Relaxed structures from a DFT study of an adlayer of SiH on Si-terminated tetragonal WSi2(112)

They can include metastable forms and reference structures, such as a clean host or a free molecule. Learned potentials proposed many of the starting structures, and made any amorphous part.

A slab (H13Si73W24), relaxed in rev-vdW-DF2 with the first 48 atoms held:
110
Lattice="12.8777 0 0 -3.2607 9.6582 0 0 0 25" pbc="T T F"
Si 3.079 3.092 6
Si 9.518 3.092 6
Si -0.154 6.311 6
Si 6.285 6.311 6
Si 3.051 9.531 6
Si 9.49 9.531 6
Si 5.51 2.3 6.67
Si 11.949 2.3 6.67
Si 2.276 5.519 6.67
Si 8.715 5.519 6.67
Si -0.957 8.739 6.67
Si 5.482 8.739 6.67
W 1.479 1.485 7.322
W 7.918 1.485 7.322
W 4.685 4.705 7.322
W 11.124 4.705 7.322
W 1.451 7.924 7.322
W 7.89 7.924 7.322
Si 3.887 0.671 7.973
Si 10.326 0.671 7.973
Si 0.654 3.89 7.973
Si 7.093 3.89 7.973
Si 3.86 7.109 7.973
Si 10.299 7.109 7.973
Si 3.085 3.098 8.643
Si 9.524 3.098 8.643
Si -0.148 6.317 8.643
Si 6.29 6.317 8.643
Si 3.057 9.537 8.643
Si 9.496 9.537 8.643
W 5.493 2.283 9.294
W 11.932 2.283 9.294
W 2.26 5.503 9.294
W 8.699 5.503 9.294
W -0.973 8.722 9.294
W 5.465 8.722 9.294
Si 1.462 1.468 9.946
Si 7.901 1.468 9.946
Si 4.668 4.688 9.946
Si 11.107 4.688 9.946
Si 1.435 7.907 9.946
Si 7.874 7.907 9.946
Si 3.893 0.676 10.616
Si 10.332 0.676 10.616
Si 0.66 3.896 10.616
Si 7.099 3.896 10.616
Si 3.866 7.115 10.616
Si 10.304 7.115 10.616
W 3.076 3.079 11.236
W 9.511 3.067 11.277
W -0.172 6.32 11.324
W 6.3 6.306 11.308
W 9.478 9.533 11.251
W 3.049 9.535 11.353
Si 5.5 2.274 11.902
Si 2.251 5.514 11.934
Si 8.721 5.495 11.883
Si 5.468 8.723 11.944
Si 11.933 2.25 11.969
Si -1.027 8.729 11.981
Si 1.437 1.474 12.581
Si 11.104 4.643 12.622
Si 4.65 4.686 12.648
Si 1.423 7.926 12.612
Si 7.935 7.956 12.583
Si 7.957 1.488 12.664
W 0.698 3.927 13.2
W 7.084 3.917 13.228
W 3.876 7.114 13.203
W 3.865 0.722 13.254
W 10.312 7.092 13.258
W 10.383 0.682 13.37
Si 2.992 3.017 13.73
Si 9.48 3.134 13.857
Si -0.151 6.21 13.948
Si 6.222 6.245 13.889
Si 2.922 9.411 13.994
Si 5.493 2.361 14.475
Si 8.634 5.542 14.485
Si -0.575 1.97 14.62
Si 5.709 8.483 14.558
Si -1.073 8.871 14.647
Si 2.668 5.173 14.698
Si 9.052 8.852 14.705
Si -0.54 4.083 15.529
Si 10.751 5.824 15.492
Si 2.782 7.403 15.52
Si 3.283 1.457 15.735
Si 7.013 1.201 15.81
Si 9.376 1.366 15.763
Si 6.346 4.373 15.775
Si 0.491 7.549 15.846
Si 0.986 0.874 16.009
Si 4.002 3.795 16.184
H 9.865 2.525 16.605
H 6.887 3.195 16.662
H 0.347 4.214 16.743
H -2.152 6.682 16.732
Si 8.001 5.779 16.774
H 3.607 7.471 16.771
Si 6.122 8.939 16.833
H 3.9 0.637 16.858
Si 8.264 8.077 16.868
H 6.446 0.561 17.056
H 0.159 6.923 17.175
H 0.623 0.633 17.443
H 3.894 3.914 17.69
H 8.718 4.989 17.834
H 5.241 8.601 18
H 9.077 8.468 18.063

A slab (H13Si73W24), relaxed in rev-vdW-DF2 with the first 48 atoms held:
110
Lattice="12.8777 0 0 -3.2607 9.6582 0 0 0 25" pbc="T T F"
Si 3.079 3.092 6
Si 9.518 3.092 6
Si -0.154 6.311 6
Si 6.285 6.311 6
Si 3.051 9.531 6
Si 9.49 9.531 6
Si 5.51 2.3 6.67
Si 11.949 2.3 6.67
Si 2.276 5.519 6.67
Si 8.715 5.519 6.67
Si -0.957 8.739 6.67
Si 5.482 8.739 6.67
W 1.479 1.485 7.322
W 7.918 1.485 7.322
W 4.685 4.705 7.322
W 11.124 4.705 7.322
W 1.451 7.924 7.322
W 7.89 7.924 7.322
Si 3.887 0.671 7.973
Si 10.326 0.671 7.973
Si 0.654 3.89 7.973
Si 7.093 3.89 7.973
Si 3.86 7.109 7.973
Si 10.299 7.109 7.973
Si 3.085 3.098 8.643
Si 9.524 3.098 8.643
Si -0.148 6.317 8.643
Si 6.29 6.317 8.643
Si 3.057 9.537 8.643
Si 9.496 9.537 8.643
W 5.493 2.283 9.294
W 11.932 2.283 9.294
W 2.26 5.503 9.294
W 8.699 5.503 9.294
W -0.973 8.722 9.294
W 5.465 8.722 9.294
Si 1.462 1.468 9.946
Si 7.901 1.468 9.946
Si 4.668 4.688 9.946
Si 11.107 4.688 9.946
Si 1.435 7.907 9.946
Si 7.874 7.907 9.946
Si 3.893 0.676 10.616
Si 10.332 0.676 10.616
Si 0.66 3.896 10.616
Si 7.099 3.896 10.616
Si 3.866 7.115 10.616
Si 10.304 7.115 10.616
W 6.289 6.306 11.233
W 9.496 9.517 11.233
W 3.095 3.089 11.289
W 9.508 3.096 11.327
W -0.181 6.321 11.283
W 3.029 9.531 11.273
Si 5.499 2.295 11.947
Si -0.994 8.725 11.946
Si 5.481 8.709 11.948
Si 11.945 2.238 12.001
Si 2.28 5.503 11.993
Si 8.67 5.505 11.95
Si 7.901 1.454 12.595
Si 11.145 4.721 12.617
Si 4.707 4.764 12.64
Si 1.439 7.913 12.634
Si 7.908 7.948 12.589
Si 1.454 1.445 12.684
W 0.681 3.876 13.132
W 3.917 0.68 13.236
W 10.347 0.672 13.186
W 7.111 3.901 13.243
W 10.276 7.138 13.231
W 3.9 7.176 13.169
Si 3.024 3.099 13.816
Si 9.495 3.018 13.931
Si -0.047 6.257 13.864
Si 3.109 9.533 13.877
Si 8.424 5.84 14.505
Si 5.859 5.984 14.505
Si 5.767 8.418 14.477
Si -1.39 9.153 14.517
Si 9 9.212 14.507
Si 5.219 2.579 14.649
Si -0.383 2.327 14.884
Si 1.849 4.86 15.141
Si 7.509 2.501 15.403
Si -1.862 6.082 15.404
Si 2.55 7.138 15.366
Si 1.052 9.015 15.384
Si 9.13 0.816 15.503
Si 10.835 3.774 15.739
H 4.338 0.136 16.683
H 9.97 0.986 16.73
H 7.547 3.277 16.7
H -1.406 6.787 16.655
H 3.248 7.231 16.702
Si 5.821 5.545 16.833
Si 8.795 8.423 16.776
Si 0.843 1.87 16.933
Si 4.796 3.37 16.905
Si 8.146 6.12 16.866
Si -1.864 9.24 16.895
H 10.167 3.418 17.04
Si 2.435 3.619 17.094
H 5.02 6.524 17.635
H 7.985 9.279 17.702
H 9.021 5.35 17.812
H 5.347 2.473 17.979
H -0.914 8.762 17.955
H -0.09 2.147 18.085
H 2.121 4.426 18.324

A slab (H15Si75W24), relaxed in rev-vdW-DF2 with the first 48 atoms held:
114
Lattice="12.8777 0 0 -3.2607 9.6582 0 0 0 25" pbc="T T F"
Si 3.079 3.092 6
Si 9.518 3.092 6
Si -0.154 6.311 6
Si 6.285 6.311 6
Si 3.051 9.531 6
Si 9.49 9.531 6
Si 5.51 2.3 6.67
Si 11.949 2.3 6.67
Si 2.276 5.519 6.67
Si 8.715 5.519 6.67
Si -0.957 8.739 6.67
Si 5.482 8.739 6.67
W 1.479 1.485 7.322
W 7.918 1.485 7.322
W 4.685 4.705 7.322
W 11.124 4.705 7.322
W 1.451 7.924 7.322
W 7.89 7.924 7.322
Si 3.887 0.671 7.973
Si 10.326 0.671 7.973
Si 0.654 3.89 7.973
Si 7.093 3.89 7.973
Si 3.86 7.109 7.973
Si 10.299 7.109 7.973
Si 3.085 3.098 8.643
Si 9.524 3.098 8.643
Si -0.148 6.317 8.643
Si 6.29 6.317 8.643
Si 3.057 9.537 8.643
Si 9.496 9.537 8.643
W 5.493 2.283 9.294
W 11.932 2.283 9.294
W 2.26 5.503 9.294
W 8.699 5.503 9.294
W -0.973 8.722 9.294
W 5.465 8.722 9.294
Si 1.462 1.468 9.946
Si 7.901 1.468 9.946
Si 4.668 4.688 9.946
Si 11.107 4.688 9.946
Si 1.435 7.907 9.946
Si 7.874 7.907 9.946
Si 3.893 0.676 10.616
Si 10.332 0.676 10.616
Si 0.66 3.896 10.616
Si 7.099 3.896 10.616
Si 3.866 7.115 10.616
Si 10.304 7.115 10.616
W 3.106 3.078 11.273
W 9.485 3.114 11.341
W -0.162 6.327 11.317
W 6.283 6.304 11.255
W 3.034 9.521 11.32
W 9.491 9.517 11.256
Si 5.51 2.283 11.935
Si 2.277 5.514 11.926
Si 8.69 5.518 11.939
Si -0.985 8.726 11.939
Si 5.435 8.707 11.924
Si 11.94 2.247 12.011
Si 1.446 1.474 12.619
Si 7.901 1.479 12.623
Si 4.704 4.717 12.594
Si 11.123 4.713 12.611
Si 1.423 7.904 12.623
Si 7.938 7.941 12.595
W 10.303 0.645 13.127
W 0.717 3.907 13.107
W 3.906 0.698 13.249
W 10.317 7.162 13.244
W 7.112 3.957 13.281
W 3.888 7.08 13.27
Si 2.999 3.021 13.805
Si 9.586 2.952 13.948
Si -0.148 6.119 13.969
Si 2.994 9.495 13.989
Si 6.035 8.238 14.347
Si 8.402 5.996 14.5
Si -1.421 9.213 14.501
Si 9.034 9.544 14.518
Si 5.825 5.883 14.554
Si 5.253 2.696 14.656
Si 2.383 5.211 14.701
Si -0.169 2.506 14.993
Si 10.821 6.019 15.431
Si 9.406 0.647 15.477
Si 7.663 2.998 15.488
Si 2.944 7.576 15.519
Si 0.912 9.336 15.501
Si 10.875 3.726 15.805
Si 7.155 0.8 15.966
Si 0.69 7.073 15.952
H 10.188 1.081 16.67
H -1.863 6.831 16.682
H 4.375 0.453 16.776
H 8.021 3.707 16.759
H 3.7 7.749 16.798
Si 8.86 8.702 16.793
Si 4.916 3.52 16.906
Si 2.644 4.095 16.867
Si 5.93 5.672 16.914
Si 8.205 6.378 16.885
Si -1.8 9.565 16.907
Si 1.106 2.257 16.971
H 10.323 3.411 17.169
H 6.875 0.536 17.414
H 0.483 6.691 17.383
H 5.05 6.597 17.696
H 9.069 5.602 17.84
H 8.064 9.458 17.814
H 5.299 2.56 17.998
H 2.32 4.986 18.039
H -0.884 8.996 17.955
H 0.234 2.589 18.157

A slab (H15Si75W24), relaxed in rev-vdW-DF2 with the first 48 atoms held:
114
Lattice="12.8777 0 0 -3.2607 9.6582 0 0 0 25" pbc="T T F"
Si 3.079 3.092 6
Si 9.518 3.092 6
Si -0.154 6.311 6
Si 6.285 6.311 6
Si 3.051 9.531 6
Si 9.49 9.531 6
Si 5.51 2.3 6.67
Si 11.949 2.3 6.67
Si 2.276 5.519 6.67
Si 8.715 5.519 6.67
Si -0.957 8.739 6.67
Si 5.482 8.739 6.67
W 1.479 1.485 7.322
W 7.918 1.485 7.322
W 4.685 4.705 7.322
W 11.124 4.705 7.322
W 1.451 7.924 7.322
W 7.89 7.924 7.322
Si 3.887 0.671 7.973
Si 10.326 0.671 7.973
Si 0.654 3.89 7.973
Si 7.093 3.89 7.973
Si 3.86 7.109 7.973
Si 10.299 7.109 7.973
Si 3.085 3.098 8.643
Si 9.524 3.098 8.643
Si -0.148 6.317 8.643
Si 6.29 6.317 8.643
Si 3.057 9.537 8.643
Si 9.496 9.537 8.643
W 5.493 2.283 9.294
W 11.932 2.283 9.294
W 2.26 5.503 9.294
W 8.699 5.503 9.294
W -0.973 8.722 9.294
W 5.465 8.722 9.294
Si 1.462 1.468 9.946
Si 7.901 1.468 9.946
Si 4.668 4.688 9.946
Si 11.107 4.688 9.946
Si 1.435 7.907 9.946
Si 7.874 7.907 9.946
Si 3.893 0.676 10.616
Si 10.332 0.676 10.616
Si 0.66 3.896 10.616
Si 7.099 3.896 10.616
Si 3.866 7.115 10.616
Si 10.304 7.115 10.616
W -0.173 6.307 11.222
W 6.286 6.311 11.248
W 9.494 9.527 11.238
W 3.089 3.086 11.286
W 9.512 3.108 11.326
W 3.038 9.506 11.325
Si 5.509 2.285 11.918
Si 2.257 5.523 11.949
Si 8.684 5.512 11.938
Si -0.983 8.733 11.913
Si 11.949 2.272 12.007
Si 5.45 8.694 11.959
Si 7.902 1.434 12.592
Si 1.424 1.488 12.647
Si 4.723 4.72 12.581
Si 11.147 4.733 12.602
Si 7.914 7.951 12.565
Si 1.489 7.902 12.717
W 10.346 0.664 13.146
W 3.89 0.705 13.241
W 7.126 3.911 13.236
W 0.691 3.955 13.214
W 10.286 7.156 13.239
W 3.922 7.034 13.293
Si -0.167 6.533 13.728
Si 2.999 2.991 13.819
Si 9.488 2.964 13.908
Si 6.283 0.022 14.01
Si 5.937 8.342 14.421
Si 5.917 5.913 14.534
Si 8.437 5.877 14.522
Si -1.444 9.24 14.487
Si 9.005 9.293 14.493
Si 5.319 2.587 14.609
Si 2.738 5.136 14.766
Si -0.386 2.339 14.905
Si 9.132 0.793 15.429
Si 7.558 2.532 15.407
Si -1.989 6.019 15.419
Si 0.36 5.067 15.531
Si 0.901 9.31 15.504
Si 3.243 7.892 15.599
Si 10.723 3.696 15.755
Si 1.16 7.154 16.362
H 4.38 0.536 16.712
H 9.964 1.002 16.657
H 7.705 3.345 16.671
H -1.885 6.773 16.719
H 4.1 8.453 16.696
Si 8.807 8.597 16.785
Si 1.058 2.123 16.878
Si 5.059 3.346 16.903
Si 2.781 3.83 16.89
H 0.198 4.332 16.855
Si 5.918 5.564 16.872
Si 8.185 6.275 16.908
Si -1.851 9.45 16.885
H 10.15 3.445 17.12
H 4.95 6.453 17.598
H 7.969 9.445 17.691
H 9.052 5.523 17.875
H 1.051 7.238 17.86
H -0.924 8.903 17.932
H 5.561 2.426 17.978
H 0.295 2.47 18.133
H 2.437 4.689 18.082

A slab (H15Si75W24), relaxed in rev-vdW-DF2 with the first 48 atoms held:
114
Lattice="12.8777 0 0 -3.2607 9.6582 0 0 0 25" pbc="T T F"
Si 3.079 3.092 6
Si 9.518 3.092 6
Si -0.154 6.311 6
Si 6.285 6.311 6
Si 3.051 9.531 6
Si 9.49 9.531 6
Si 5.51 2.3 6.67
Si 11.949 2.3 6.67
Si 2.276 5.519 6.67
Si 8.715 5.519 6.67
Si -0.957 8.739 6.67
Si 5.482 8.739 6.67
W 1.479 1.485 7.322
W 7.918 1.485 7.322
W 4.685 4.705 7.322
W 11.124 4.705 7.322
W 1.451 7.924 7.322
W 7.89 7.924 7.322
Si 3.887 0.671 7.973
Si 10.326 0.671 7.973
Si 0.654 3.89 7.973
Si 7.093 3.89 7.973
Si 3.86 7.109 7.973
Si 10.299 7.109 7.973
Si 3.085 3.098 8.643
Si 9.524 3.098 8.643
Si -0.148 6.317 8.643
Si 6.29 6.317 8.643
Si 3.057 9.537 8.643
Si 9.496 9.537 8.643
W 5.493 2.283 9.294
W 11.932 2.283 9.294
W 2.26 5.503 9.294
W 8.699 5.503 9.294
W -0.973 8.722 9.294
W 5.465 8.722 9.294
Si 1.462 1.468 9.946
Si 7.901 1.468 9.946
Si 4.668 4.688 9.946
Si 11.107 4.688 9.946
Si 1.435 7.907 9.946
Si 7.874 7.907 9.946
Si 3.893 0.676 10.616
Si 10.332 0.676 10.616
Si 0.66 3.896 10.616
Si 7.099 3.896 10.616
Si 3.866 7.115 10.616
Si 10.304 7.115 10.616
W 6.282 6.304 11.229
W 3.085 3.077 11.289
W 9.491 3.089 11.258
W -0.172 6.308 11.327
W 9.492 9.528 11.254
W 3.053 9.531 11.357
Si 11.916 2.287 11.923
Si 8.7 5.484 11.924
Si -0.984 8.723 11.934
Si 5.513 2.281 11.963
Si 2.265 5.498 11.95
Si 5.453 8.714 11.973
Si 4.71 4.703 12.541
Si 7.89 7.988 12.501
Si 1.475 1.47 12.641
Si 1.449 7.883 12.618
Si 7.963 1.518 12.666
Si 11.02 4.689 12.695
W 10.375 0.727 13.211
W 0.665 3.929 13.181
W 3.917 7.048 13.243
W 3.909 0.677 13.255
W 7.098 3.952 13.3
W 10.299 7.191 13.257
Si 3.088 3.018 13.839
Si 9.564 3.069 13.892
Si -0.273 6.277 13.925
Si 3.059 9.433 13.996
Si 8.095 6.17 14.28
Si 6.049 8.148 14.416
Si 9.055 9.216 14.407
Si -1.289 9.171 14.547
Si -0.226 1.948 14.577
Si 5.626 5.717 14.613
Si 5.453 2.468 14.715
Si 2.386 5.135 14.751
Si -0.59 4.252 15.352
Si 2.84 7.463 15.484
Si 1.048 9.259 15.494
Si 9.426 0.49 15.573
Si 7.875 4.114 15.779
Si 10.144 6.575 15.756
Si 7.211 1.058 15.912
Si 0.439 7.074 16.063
Si 10.166 4.319 16.345
H -1.217 6.96 16.422
H 7.654 2.609 16.466
H 0.236 4.741 16.543
Si 9.042 8.419 16.668
H 4.439 0.372 16.772
H 10.275 0.706 16.798
Si 0.826 2.169 16.815
Si 2.505 3.876 16.842
H 3.626 7.549 16.766
Si 4.729 3.191 16.904
Si 6.011 5.131 16.854
Si -1.83 9.589 16.879
H 6.752 0.512 17.233
H 0.794 6.859 17.511
H 10.412 4.097 17.816
H 8.073 8.396 17.806
H -0.12 2.463 17.949
H -0.884 9.111 17.947
H 5.144 2.283 18.028
H 6.041 6.107 17.997
H 2.216 4.678 18.086

A slab (H18Si78W24), relaxed in rev-vdW-DF2 with the first 48 atoms held:
120
Lattice="12.8777 0 0 -3.2607 9.6582 0 0 0 25" pbc="T T F"
Si 3.079 3.092 6
Si 9.518 3.092 6
Si -0.154 6.311 6
Si 6.285 6.311 6
Si 3.051 9.531 6
Si 9.49 9.531 6
Si 5.51 2.3 6.67
Si 11.949 2.3 6.67
Si 2.276 5.519 6.67
Si 8.715 5.519 6.67
Si -0.957 8.739 6.67
Si 5.482 8.739 6.67
W 1.479 1.485 7.322
W 7.918 1.485 7.322
W 4.685 4.705 7.322
W 11.124 4.705 7.322
W 1.451 7.924 7.322
W 7.89 7.924 7.322
Si 3.887 0.671 7.973
Si 10.326 0.671 7.973
Si 0.654 3.89 7.973
Si 7.093 3.89 7.973
Si 3.86 7.109 7.973
Si 10.299 7.109 7.973
Si 3.085 3.098 8.643
Si 9.524 3.098 8.643
Si -0.148 6.317 8.643
Si 6.29 6.317 8.643
Si 3.057 9.537 8.643
Si 9.496 9.537 8.643
W 5.493 2.283 9.294
W 11.932 2.283 9.294
W 2.26 5.503 9.294
W 8.699 5.503 9.294
W -0.973 8.722 9.294
W 5.465 8.722 9.294
Si 1.462 1.468 9.946
Si 7.901 1.468 9.946
Si 4.668 4.688 9.946
Si 11.107 4.688 9.946
Si 1.435 7.907 9.946
Si 7.874 7.907 9.946
Si 3.893 0.676 10.616
Si 10.332 0.676 10.616
Si 0.66 3.896 10.616
Si 7.099 3.896 10.616
Si 3.866 7.115 10.616
Si 10.304 7.115 10.616
W 9.498 3.085 11.225
W -0.164 6.29 11.246
W 3.068 3.085 11.272
W 6.285 6.294 11.291
W 3.04 9.531 11.34
W 9.483 9.533 11.299
Si 11.965 2.314 11.931
Si 2.264 5.49 11.945
Si 8.696 5.495 11.908
Si -0.968 8.724 11.92
Si 5.459 8.733 11.905
Si 5.447 2.279 11.984
Si 1.488 1.51 12.629
Si 7.901 1.515 12.602
Si 4.713 4.691 12.607
Si 11.173 4.706 12.615
Si 1.435 7.866 12.648
Si 7.881 7.915 12.637
W 10.347 0.741 13.208
W 3.946 7.135 13.246
W 10.315 7.111 13.23
W 3.871 0.665 13.278
W 0.704 3.908 13.286
W 7.119 3.912 13.297
Si 9.578 3.189 13.674
Si -0.099 6.406 13.774
Si 9.368 9.522 13.836
Si 2.961 9.442 13.972
Si 6.059 6.086 14.329
Si 2.754 2.67 14.418
Si 8.456 5.946 14.496
Si 5.89 8.523 14.468
Si 3.032 5.048 14.56
Si 5.401 2.418 14.716
Si -1.405 9.029 14.658
Si -0.78 2.31 14.791
Si 9.379 1.243 15.4
Si -1.965 5.959 15.427
Si 3.032 7.511 15.534
Si 0.94 9.113 15.503
Si 7.923 3.302 15.618
Si 0.253 4.821 15.639
Si 7.091 0.934 15.82
Si 10.459 3.684 15.963
Si 0.964 6.926 16.391
H 10.121 0.819 16.71
Si 2.263 2.515 16.741
Si 5.969 5.867 16.706
H -1.888 6.728 16.733
H 3.884 7.976 16.68
H 4.356 0.291 16.757
Si 0.175 1.56 16.881
H -0.199 4.077 16.897
Si 3.895 4.903 16.901
Si 8.27 5.747 16.945
Si 6.408 8.615 16.859
Si -2.306 9.06 16.884
Si 4.537 2.675 16.988
H 7.344 3.173 17.018
H 1.904 3.973 17.008
H 6.88 0.593 17.259
H 10.533 3.613 17.472
H 5.714 7.176 17.525
Si 8.588 7.979 17.518
H 1.008 7.154 17.881
H 8.846 4.863 18.006
H -1.37 8.836 18.041
H 5.559 9.157 17.972
H -0.569 1.978 18.121
H 3.192 5.467 18.102
H 5.346 2.222 18.166
H 8.566 8.154 19.018

A slab (H18Si78W24), relaxed in rev-vdW-DF2 with the first 48 atoms held:
120
Lattice="12.8777 0 0 -3.2607 9.6582 0 0 0 25" pbc="T T F"
Si 3.079 3.092 6
Si 9.518 3.092 6
Si -0.154 6.311 6
Si 6.285 6.311 6
Si 3.051 9.531 6
Si 9.49 9.531 6
Si 5.51 2.3 6.67
Si 11.949 2.3 6.67
Si 2.276 5.519 6.67
Si 8.715 5.519 6.67
Si -0.957 8.739 6.67
Si 5.482 8.739 6.67
W 1.479 1.485 7.322
W 7.918 1.485 7.322
W 4.685 4.705 7.322
W 11.124 4.705 7.322
W 1.451 7.924 7.322
W 7.89 7.924 7.322
Si 3.887 0.671 7.973
Si 10.326 0.671 7.973
Si 0.654 3.89 7.973
Si 7.093 3.89 7.973
Si 3.86 7.109 7.973
Si 10.299 7.109 7.973
Si 3.085 3.098 8.643
Si 9.524 3.098 8.643
Si -0.148 6.317 8.643
Si 6.29 6.317 8.643
Si 3.057 9.537 8.643
Si 9.496 9.537 8.643
W 5.493 2.283 9.294
W 11.932 2.283 9.294
W 2.26 5.503 9.294
W 8.699 5.503 9.294
W -0.973 8.722 9.294
W 5.465 8.722 9.294
Si 1.462 1.468 9.946
Si 7.901 1.468 9.946
Si 4.668 4.688 9.946
Si 11.107 4.688 9.946
Si 1.435 7.907 9.946
Si 7.874 7.907 9.946
Si 3.893 0.676 10.616
Si 10.332 0.676 10.616
Si 0.66 3.896 10.616
Si 7.099 3.896 10.616
Si 3.866 7.115 10.616
Si 10.304 7.115 10.616
W 3.082 3.088 11.303
W 9.511 3.097 11.303
W -0.16 6.316 11.303
W 6.288 6.308 11.303
W 3.045 9.536 11.303
W 9.494 9.527 11.303
Si 5.493 2.284 11.988
Si 11.94 2.292 12.009
Si 2.268 5.511 12.01
Si 8.699 5.504 11.988
Si -0.973 8.723 11.987
Si 5.474 8.731 12.009
Si 1.464 1.467 12.571
Si 7.899 1.469 12.572
Si 4.67 4.686 12.57
Si 11.104 4.689 12.572
Si 1.433 7.908 12.572
Si 7.875 7.906 12.571
W 3.904 0.687 13.242
W 10.347 0.69 13.208
W 0.674 3.908 13.207
W 7.11 3.907 13.243
W 3.88 7.128 13.207
W 10.316 7.127 13.243
Si 2.869 2.896 13.929
Si 9.323 2.881 13.928
Si -0.348 6.101 13.928
Si 6.074 6.115 13.929
Si 2.857 9.32 13.929
Si 9.28 9.336 13.929
Si 5.563 2.356 14.639
Si 8.77 5.575 14.638
Si -0.902 8.795 14.639
Si -0.733 2.5 14.798
Si 2.475 5.718 14.798
Si 5.681 8.938 14.799
Si 0.999 0.914 15.559
Si 7.349 1.004 15.553
Si 4.203 4.133 15.56
Si 10.554 4.222 15.556
Si 0.884 7.443 15.553
Si 7.409 7.352 15.559
Si 10.58 0.93 15.816
Si 0.909 4.147 15.815
Si 4.114 7.368 15.816
Si 4.016 0.804 15.905
Si 7.22 4.026 15.904
Si 10.427 7.245 15.905
H -0.169 3.077 16.4
H 3.035 6.3 16.401
H 6.238 9.52 16.399
Si 8.988 2.542 16.66
Si 2.527 2.566 16.662
H 6.295 3.099 16.74
Si -0.681 5.76 16.659
Si 5.731 5.787 16.662
H 9.504 6.32 16.743
Si 2.525 8.981 16.662
Si 8.937 9.007 16.661
H -0.17 9.539 16.742
H 0.557 0.549 17.066
H 6.98 0.561 17.06
H 3.765 3.767 17.067
H 10.184 3.782 17.062
H 0.515 6.999 17.059
H 6.969 6.988 17.065
H 8.817 2.365 18.147
H -0.853 5.583 18.146
H 5.558 5.619 18.15
H 2.355 8.802 18.149
H 8.761 8.838 18.149
H 2.351 2.399 18.15
